Relaxed crystal structures

Li2Ba2Ca (I4/mmm), relaxed in r2SCAN:
{"group": "I4/mmm", "cell": {"a": 4.129, "c": 25.573}, "sites": [["Ca", "2a", 0, 0, 0], ["Li", "4d", 0, 0.5, 0.25], ["Ba", "4e", 0, 0, 0.3746]]}

CaMg2Al2 (I4/mmm), relaxed in r2SCAN:
{"group": "I4/mmm", "cell": {"a": 4.236, "c": 13.27}, "sites": [["Ca", "2a", 0, 0, 0], ["Al", "4d", 0, 0.5, 0.25], ["Mg", "4e", 0, 0, 0.3902]]}

CaV2As2 (I4/mmm), relaxed in r2SCAN:
{"group": "I4/mmm", "cell": {"a": 3.784, "c": 12.87}, "sites": [["Ca", "2a", 0, 0, 0], ["V", "4d", 0, 0.5, 0.25], ["As", "4e", 0, 0, 0.3755]]}
